Relaxed crystal structures

Na2SiTeSe2 (Cmc21), relaxed in r2SCAN+rVV10:
{"group": "Cmc2_1", "cell": {"a": 13.182, "b": 8.313, "c": 6.618}, "sites": [["Na", "8b", 0.1704, 0.1409, 0], ["Si", "4a", 0, 0.3258, 0.5008], ["Te", "4a", 0, 0.3804, 0.884], ["Se", "8b", 0.1432, 0.1956, 0.4311]]}

Li2ZnSiTeSe3 (Pmn21), relaxed in r2SCAN+rVV10:
{"group": "Pmn2_1", "cell": {"a": 7.822, "b": 7.167, "c": 6.766}, "sites": [["Li", "4b", 0.2263, 0.3397, 0.5], ["Zn", "2a", 0, 0.1552, -0.0115], ["Si", "2a", 0, 0.8373, 0.4702], ["Te", "2a", 0, 0.8224, 0.8395], ["Se", "2a", 0, 0.1345, 0.3543], ["Se", "4b", 0.2622, 0.3272, 0.8708]]}

Li6ZnSi3Te2Se8 (C2), relaxed in r2SCAN+rVV10:
{"group": "C2", "cell": {"a": 12.825, "b": 5.843, "c": 12.582, "beta": 91.16}, "sites": [["Li", "4c", 0.7975, 0, 0.5959], ["Li", "4c", 0.7126, 0.0381, 0.8935], ["Li", "4c", 0.6162, 0.0346, 0.2043], ["Zn", "2b", 0, 0.4901, 0.5], ["Si", "2a", 0, -0.0388, 0], ["Si", "4c", 0.9036, -0.0195, 0.3106], ["Te", "4c", 0.9555, 0.2363, 0.1531], ["Se", "4c", 0.8568, 0.2361, 0.4393], ["Se", "4c", 0.7399, 0.2817, 0.7325], ["Se", "4c", 0.6444, 0.2668, 0.0444], ["Se", "4c", 0.5446, 0.2587, 0.3543]]}

Li6ZnGeSi2Te2Se8 (C2), relaxed in r2SCAN+rVV10:
{"group": "C2", "cell": {"a": 12.878, "b": 5.83, "c": 12.671, "beta": 91.15}, "sites": [["Li", "4c", 0.7976, 0, 0.596], ["Li", "4c", 0.7134, 0.04, 0.8922], ["Li", "4c", 0.6178, 0.0368, 0.2064], ["Zn", "2b", 0, 0.4915, 0.5], ["Ge", "2a", 0, -0.0366, 0], ["Si", "4c", 0.9036, -0.0174, 0.3122], ["Te", "4c", 0.9549, 0.2428, 0.1576], ["Se", "4c", 0.8568, 0.2374, 0.4406], ["Se", "4c", 0.7391, 0.2826, 0.731], ["Se", "4c", 0.6491, 0.2596, 0.0459], ["Se", "4c", 0.5442, 0.2601, 0.355]]}

Li6ZnGe3Te2S8 (C2), relaxed in r2SCAN+rVV10:
{"group": "C2", "cell": {"a": 12.41, "b": 5.592, "c": 12.385, "beta": 91.6}, "sites": [["Li", "4c", 0.7976, 0, 0.5958], ["Li", "4c", 0.7226, 0.0659, 0.8978], ["Li", "4c", 0.6258, 0.0576, 0.2111], ["Zn", "2b", 0, 0.4862, 0.5], ["Ge", "2a", 0, -0.0342, 0], ["Ge", "4c", 0.9031, -0.0185, 0.3165], ["Te", "4c", 0.9543, 0.2622, 0.1564], ["S", "4c", 0.856, 0.2388, 0.4458], ["S", "4c", 0.7413, 0.2783, 0.7305], ["S", "4c", 0.6461, 0.2679, 0.0472], ["S", "4c", 0.5456, 0.2533, 0.3603]]}

Li10ZnGeSi4Te4Se12 (C2), relaxed in r2SCAN+rVV10:
{"group": "C2", "cell": {"a": 12.817, "b": 5.918, "c": 20.497, "beta": 97.81}, "sites": [["Li", "4c", 0.8088, 0, 0.5593], ["Li", "4c", 0.1469, 0.5261, 0.1313], ["Li", "4c", 0.8004, 0.5262, 0.0636], ["Li", "4c", 0.0816, 0.5351, 0.318], ["Li", "4c", 0.7461, 0.5409, 0.2587], ["Zn", "2b", 0, 0.4908, 0.5], ["Ge", "2a", 0, 0.9565, 0], ["Si", "4c", 0.9458, 0.9597, 0.1916], ["Si", "4c", 0.8824, 0.9813, 0.3836], ["Te", "4c", 0.9723, 0.2378, 0.0979], ["Te", "4c", 0.9167, 0.2327, 0.2859], ["Se", "4c", 0.8503, 0.2371, 0.4625], ["Se", "4c", 0.1537, 0.7531, 0.0298], ["Se", "4c", 0.0962, 0.7721, 0.2208], ["Se", "4c", 0.7988, 0.7593, 0.1645], ["Se", "4c", 0.0279, 0.7598, 0.4104], ["Se", "4c", 0.7336, 0.7851, 0.3573]]}

Li6ZnGeSi2Te2Se8 (P21), relaxed in r2SCAN+rVV10:
{"group": "P2_1", "cell": {"a": 13.866, "b": 6.646, "c": 10.99, "beta": 108.34}, "sites": [["Ge", "2a", 0.035, 0.137, 0.2671], ["Si", "2a", 0.3411, 0.1247, 0.4867], ["Si", "2a", 0.7195, 0.136, 0.089], ["Zn", "2a", 0.5466, 0.124, 0.3195], ["Li", "2a", 0.6228, 0.1253, 0.7005], ["Li", "2a", 0.9151, 0.1223, 0.9095], ["Li", "2a", 0.2384, 0.1272, 0.0991], ["Li", "2a", 0.8368, 0.075, 0.5196], ["Li", "2a", 0.1366, 0.0753, 0.723], ["Li", "2a", 0.4367, 0.1244, 0.8977], ["Te", "2a", 0.166, 0.9926, 0.4819], ["Te", "2a", 0.8616, 0.9942, 0.2854], ["Se", "2a", 0.4441, -0.0029, 0.6734], ["Se", "2a", 0.7395, 0.0028, 0.9121], ["Se", "2a", 0.0668, 0.005, 0.0909], ["Se", "2a", 0.3733, 0.0117, 0.3087], ["Se", "2a", 0.6644, 0.9677, 0.5115], ["Se", "2a", 0.9644, 0.9863, 0.7218], ["Se", "2a", 0.2768, 0.9719, 0.9117], ["Se", "2a", 0.5726, 0.0137, 0.1166]]}

Li6ZnGeSi2Te2Se8 (P21), relaxed in r2SCAN+rVV10:
{"group": "P2_1", "cell": {"a": 14.133, "b": 6.636, "c": 10.937, "beta": 109.77}, "sites": [["Ge", "2a", 0.0351, 0.1431, 0.2763], ["Si", "2a", 0.339, 0.1335, 0.4898], ["Si", "2a", 0.7217, 0.1221, 0.0679], ["Zn", "2a", 0.241, 0.1269, 0.1198], ["Li", "2a", 0.6122, 0.1167, 0.6872], ["Li", "2a", 0.9241, 0.1331, 0.8988], ["Li", "2a", 0.5488, 0.1168, 0.3066], ["Li", "2a", 0.833, 0.0752, 0.5146], ["Li", "2a", 0.1449, 0.0748, 0.7322], ["Li", "2a", 0.4314, 0.122, 0.8951], ["Te", "2a", 0.1669, 0.9946, 0.488], ["Te", "2a", 0.8614, 0.9962, 0.2754], ["Se", "2a", 0.4391, -0.0001, 0.6765], ["Se", "2a", 0.7535, 1.0007, 0.8924], ["Se", "2a", 0.0697, 0.0177, 0.0953], ["Se", "2a", 0.3714, 0.0051, 0.3145], ["Se", "2a", 0.6676, 0.9693, 0.5129], ["Se", "2a", 0.9713, 0.9923, 0.7146], ["Se", "2a", 0.2787, 0.9669, 0.9371], ["Se", "2a", 0.582, 0.0054, 0.0938]]}
